Relaxed structures: Pnma LaAsTe(101) on I-42m Cu2CdSiTe4(001)

2 cells of LaAsTe(101) on 3 of Cu2CdSiTe4(001), with [010] along [110]; the film is strained by +3.4% and −0.4% in the plane and −0.8% along its normal. The learned potential PET-MAD placed the film on the substrate, for up to three pairs of terminations. DFT then relaxed up to 6 Å on each side of the interface, with the rest of the substrate held and the rest of the film rigid, and the same atoms of each slab alone.

The interface (32 As, 12 Cd, 24 Cu, 32 La, 12 Si and 80 Te atoms), relaxed in r2SCAN+rVV10:
192
Lattice="6.1193 6.1193 0 -12.2386 6.1193 0 0 0 61.44" pbc="T T F"
Te -1.181 1.543 6.796
Te -4.917 4.6 6.792
Te 1.202 4.6 6.792
Cu -9.184 6.152 6.788
Cu -3.065 6.152 6.788
Cu 3.054 6.151 6.788
Te -7.3 7.663 6.796
Te -1.181 7.663 6.796
Te -4.917 10.719 6.792
Cd -3.066 3.055 8.332
Cd 3.054 3.055 8.332
Cd -3.066 9.174 8.332
Si -0.002 0.001 8.428
Si -6.122 6.121 8.428
Si -0.002 6.121 8.428
Te -7.547 4.713 9.996
Te -1.428 4.713 9.996
Te 4.691 4.713 9.996
Te -10.816 7.525 10.002
Te -4.696 7.525 10.002
Te 1.423 7.525 10.002
Cu -6.119 3.06 11.35
Cu 0 3.06 11.35
Cu -9.179 6.119 11.35
Cu -3.06 6.119 11.35
Cu 3.06 6.119 11.35
Cu -6.119 9.179 11.35
Te -1.655 1.655 12.706
Te -4.465 4.465 12.706
Te 1.655 4.465 12.706
Te -7.774 7.774 12.706
Te -1.655 7.774 12.706
Te -4.465 10.584 12.706
Cd 0 0 14.297
Si -3.06 3.06 14.297
Si 3.06 3.06 14.297
Cd -6.119 6.119 14.297
Cd 0 6.119 14.297
Si -3.06 9.179 14.297
Te 1.655 1.655 15.888
Te -7.774 4.465 15.888
Te -1.655 4.465 15.888
Te 4.465 4.465 15.888
Te -4.465 7.774 15.888
Te 1.655 7.774 15.888
Cu -6.119 3.06 17.244
Cu 0 3.06 17.244
Cu -9.179 6.119 17.244
Cu -3.06 6.119 17.244
Cu 3.06 6.119 17.244
Cu -6.119 9.179 17.244
Te -1.405 1.405 18.6
Te -4.714 4.714 18.6
Te 1.405 4.714 18.6
Te -7.524 7.524 18.6
Te -1.405 7.524 18.6
Te -4.714 10.834 18.6
Si 0 0 20.191
Cd -3.06 3.06 20.191
Cd 3.06 3.06 20.191
Si -6.119 6.119 20.191
Si 0 6.119 20.191
Cd -3.06 9.179 20.191
Te 1.405 1.405 21.782
Te -7.524 4.714 21.782
Te -1.405 4.714 21.782
Te 4.714 4.714 21.782
Te -4.714 7.524 21.782
Te 1.405 7.524 21.782
Cu -6.119 3.06 23.138
Cu 0 3.06 23.138
Cu -9.179 6.119 23.138
Cu -3.06 6.119 23.138
Cu 3.06 6.119 23.138
Cu -6.119 9.179 23.138
Te -1.663 1.636 24.499
Te 1.673 4.434 24.469
Te -4.514 4.53 24.502
Te -7.735 7.754 24.486
Te -1.656 7.79 24.465
Te -4.46 10.561 24.468
Si -3.084 3.098 26.015
Cd 0.021 6.127 25.956
Si -9.178 9.123 26.077
Si -3.033 9.2 26.093
Cd -6.123 12.175 26.116
Cd -6.113 6.185 26.245
Te -1.555 4.403 27.566
Te -10.396 7.549 27.613
Te 1.513 7.903 27.618
Te -7.971 4.622 27.707
Te 4.259 4.58 27.685
Te -4.21 7.68 27.78
Cu -6.088 9.203 27.885
Cu 0.094 2.801 28.767
Cu -6.307 3.198 28.919
Te -1.31 1.185 30.378
Te 1.56 4.223 30.471
La -1.665 4.446 30.808
La 1.587 7.386 30.769
Te -6.743 3.444 31.426
Te -3.81 6.604 31.606
La 4.236 4.709 32.444
As -7.76 7.531 32.368
As -4.708 10.574 32.368
La 1.141 1.681 32.47
As -3.645 3.379 32.94
As -0.576 6.442 32.936
As -1.055 3.872 33.637
As 2.023 6.908 33.635
La -5.862 5.616 33.847
La -2.805 8.668 33.84
As -9.194 5.891 33.94
As -6.136 8.952 33.956
Te -0.867 0.612 34.769
Te 2.208 3.687 34.773
La -3.1 2.851 35.895
La -0.04 5.911 35.895
Te -3.313 6.124 35.934
Te -0.253 9.184 35.934
Te -7.25 7.012 36.682
La -10.524 7.225 36.727
Te -4.191 10.072 36.682
La -7.465 10.285 36.727
Te -0.509 3.342 37.836
Te 2.551 6.401 37.836
As -4.429 4.16 38.641
As -1.37 7.219 38.641
La -7.729 4.398 38.656
La -4.67 7.457 38.656
As 2.771 3.045 39.116
As 5.831 6.104 39.116
As -9.944 6.723 39.731
As -6.884 9.783 39.731
La -2.515 2.301 40.193
La 0.544 5.36 40.193
As -2.751 5.604 40.208
As 0.308 8.663 40.208
Te -6.683 6.418 41.01
Te -3.623 9.477 41.01
La -8.905 8.656 42.123
La -5.845 11.716 42.123
Te 0.061 2.751 42.163
Te 3.12 5.81 42.163
Te -3.876 3.638 42.91
Te -0.817 6.698 42.91
La -7.151 3.851 42.955
La -4.091 6.911 42.955
Te -9.374 6.087 44.065
Te -6.314 9.147 44.065
As -1.055 0.786 44.87
As 2.004 3.846 44.87
La -1.296 4.083 44.885
La 1.764 7.143 44.885
As -6.093 5.79 45.344
As -3.034 8.85 45.344
As -6.57 3.349 45.959
As -3.51 6.409 45.959
As 0.623 2.23 46.436
As 3.682 5.289 46.436
La -8.32 8.106 46.421
La -5.261 11.165 46.421
Te -3.309 3.044 47.239
Te -0.249 6.104 47.239
La -5.531 5.283 48.352
Te -8.804 5.496 48.391
La -2.471 8.342 48.352
Te -5.744 8.556 48.391
Te -0.503 0.265 49.139
Te 2.557 3.324 49.139
La -0.717 3.537 49.184
La 2.343 6.597 49.184
Te -2.955 5.769 50.318
Te 0.104 8.829 50.318
As -6.836 6.591 51.169
La -10.174 6.869 51.215
As -3.776 9.65 51.169
La -7.114 9.928 51.215
As -2.762 2.518 51.455
As 0.297 5.577 51.455
As -0.158 3.022 52.147
As 2.901 6.082 52.147
La -4.97 4.733 52.656
As -8.283 4.964 52.669
La -1.91 7.792 52.656
As -5.223 8.024 52.669
Te -9.283 9.024 53.471
Te -6.223 12.083 53.471
La -2.247 2.039 54.224
La 0.813 5.098 54.224
Te -2.381 5.218 54.718
Te 0.679 8.278 54.718

The strained slab of Pnma LaAsTe(101) alone (32 As, 32 La and 32 Te atoms), relaxed in r2SCAN+rVV10:
96
Lattice="6.1193 6.1193 0 -12.2386 6.1193 0 0 0 38.4" pbc="T T F"
Te -1.382 1.127 7.027
Te 1.677 4.187 7.027
La -1.499 4.299 7.439
La 1.561 7.358 7.439
Te -6.709 3.407 8.279
Te -3.651 6.468 8.278
As -7.774 7.531 9.073
As -4.714 10.59 9.072
La 1.139 1.674 9.152
La 4.199 4.733 9.151
As -3.664 3.395 9.544
As -0.603 6.456 9.545
As -1.066 3.876 10.249
As 1.994 6.936 10.249
La -5.859 5.613 10.54
La -2.8 8.673 10.54
As -9.194 5.889 10.643
As -6.134 8.948 10.643
Te -0.852 0.607 11.467
Te 2.208 3.667 11.467
La -3.085 2.834 12.555
La -0.025 5.894 12.555
Te -3.298 6.107 12.595
Te -0.239 9.167 12.595
Te -7.236 6.995 13.342
Te -4.176 10.055 13.342
La -10.51 7.208 13.387
La -7.45 10.267 13.387
Te -0.494 3.324 14.496
Te 2.565 6.384 14.496
As -4.414 4.142 15.301
La -7.715 4.38 15.316
As -1.355 7.202 15.301
La -4.655 7.44 15.316
As 2.786 3.027 15.776
As 5.846 6.087 15.776
As -9.929 6.706 16.391
As -6.869 9.765 16.391
La -2.501 2.283 16.853
La 0.559 5.343 16.853
As -2.736 5.586 16.868
As 0.323 8.646 16.868
Te -6.668 6.4 17.671
Te -3.608 9.46 17.671
Te 0.076 2.733 18.823
Te 3.135 5.793 18.823
La -8.89 8.639 18.783
La -5.83 11.699 18.783
Te -3.862 3.621 19.571
La -7.136 3.834 19.616
Te -0.802 6.681 19.571
La -4.076 6.893 19.616
Te -9.359 6.07 20.725
Te -6.299 9.129 20.725
As -1.04 0.768 21.53
As 2.019 3.828 21.53
La -1.281 4.066 21.545
La 1.778 7.126 21.545
As -6.079 5.773 22.005
As -3.019 8.832 22.005
As -6.555 3.332 22.619
As -3.496 6.391 22.619
As 0.637 2.212 23.096
As 3.697 5.272 23.096
La -8.306 8.088 23.082
La -5.246 11.148 23.082
Te -3.294 3.026 23.899
Te -0.234 6.086 23.899
La -5.516 5.265 25.012
La -2.457 8.325 25.012
Te -8.789 5.479 25.052
Te -5.729 8.538 25.052
Te -0.488 0.247 25.799
Te 2.572 3.307 25.799
La -0.702 3.519 25.844
La 2.357 6.579 25.844
Te -2.94 5.752 26.978
Te 0.119 8.812 26.978
As -6.821 6.573 27.829
As -3.762 9.633 27.829
La -10.159 6.852 27.876
La -7.1 9.911 27.876
As -2.747 2.5 28.115
As 0.312 5.56 28.115
As -0.144 3.005 28.807
As 2.916 6.065 28.807
La -4.955 4.715 29.317
As -8.268 4.947 29.329
La -1.896 7.775 29.317
As -5.208 8.006 29.329
Te -9.268 9.006 30.132
Te -6.208 12.066 30.132
La -2.232 2.021 30.884
La 0.828 5.081 30.884
Te -2.366 5.201 31.378
Te 0.694 8.26 31.378
